Relaxed crystal structures

CaZnGe2N4 (I-4), relaxed in r2SCAN:
{"group": "I-4", "cell": {"a": 4.968, "c": 8.087}, "sites": [["Ge", "2a", 0, 0, 0], ["Ca", "2b", 0, 0, 0.5], ["Ge", "2c", 0, 0.5, 0.25], ["Zn", "2d", 0, 0.5, 0.75], ["N", "8g", 0.1929, 0.2314, 0.1359]]}

CdZnGeSiN4 (I-4), relaxed in r2SCAN:
{"group": "I-4", "cell": {"a": 4.666, "c": 8.538}, "sites": [["Ge", "2a", 0, 0, 0], ["Cd", "2b", 0, 0, 0.5], ["Si", "2c", 0, 0.5, 0.25], ["Zn", "2d", 0, 0.5, 0.75], ["N", "8g", 0.1872, 0.2477, 0.1368]]}

Zn4TiGe2SiN8 (P2), relaxed in r2SCAN:
{"group": "P2", "cell": {"a": 4.536, "b": 8.774, "c": 4.518, "beta": 89.91}, "sites": [["Si", "1a", 0, 0, 0], ["Zn", "1d", 0.5, 0.0027, 0.5], ["Ti", "1c", 0.5, 0.2489, 0], ["Zn", "1b", 0, 0.2484, 0.5], ["Ge", "1d", 0.5, 0.5081, 0.5], ["Zn", "1a", 0, 0.5057, 0], ["Ge", "1b", 0, 0.7588, 0.5], ["Zn", "1c", 0.5, 0.76, 0], ["N", "2e", 0.2334, 0.117, 0.2079], ["N", "2e", 0.72, 0.3802, 0.2569], ["N", "2e", 0.7488, 0.6336, 0.72], ["N", "2e", 0.7915, 0.8843, 0.2394]]}

Zn4TiGe2SiN8 (P1), relaxed in r2SCAN:
{"group": "P1", "cell": {"a": 5.447, "b": 6.399, "c": 5.174, "alpha": 90.2, "beta": 90.15, "gamma": 89.84}, "sites": [["Ti", "1a", 0.0766, 0.6255, 0.001], ["Si", "1a", 0.921, 0.376, 0.5027], ["Ge", "1a", 0.4214, 0.1359, 0.5031], ["Ge", "1a", 0.5769, 0.8855, 0.0017], ["Zn", "1a", 0.0813, 0.1339, 0.0035], ["Zn", "1a", 0.916, 0.88, 0.5013], ["Zn", "1a", 0.4167, 0.6271, 0.4995], ["Zn", "1a", 0.5902, 0.3827, 0.0024], ["N", "1a", 0.0561, 0.5992, 0.3721], ["N", "1a", 0.9297, 0.3895, 0.8391], ["N", "1a", 0.4284, 0.1212, 0.8635], ["N", "1a", 0.562, 0.8963, 0.3628], ["N", "1a", 0.0915, 0.156, 0.3989], ["N", "1a", 0.9009, 0.8717, 0.8969], ["N", "1a", 0.4113, 0.6477, 0.8936], ["N", "1a", 0.6136, 0.3633, 0.397]]}

Zn4TiGe2SiN8 (P21), relaxed in r2SCAN:
{"group": "P2_1", "cell": {"a": 6.403, "b": 5.138, "c": 10.949, "beta": 90}, "sites": [["Ti", "2a", 0.6277, 0, 0.04], ["Ge", "2a", 0.1212, 0.5007, 0.2187], ["Ge", "2a", 0.8698, 0.0014, 0.296], ["Si", "2a", 0.3777, 0.4959, 0.4627], ["Zn", "2a", 0.1197, 0.0004, 0.0455], ["Zn", "2a", 0.8692, 0.4995, 0.4624], ["Zn", "2a", 0.6193, 0.4999, 0.2136], ["Zn", "2a", 0.3747, -0.0013, 0.2997], ["N", "2a", 0.6166, 0.3719, 0.0362], ["N", "2a", 0.4057, 0.8376, 0.4729], ["N", "2a", 0.1077, 0.8641, 0.2222], ["N", "2a", 0.8839, 0.3627, 0.2898], ["N", "2a", 0.135, 0.3964, 0.0565], ["N", "2a", 0.6381, 0.8943, 0.2085], ["N", "2a", 0.8499, 0.8988, 0.4591], ["N", "2a", 0.3561, 0.3976, 0.3093]]}
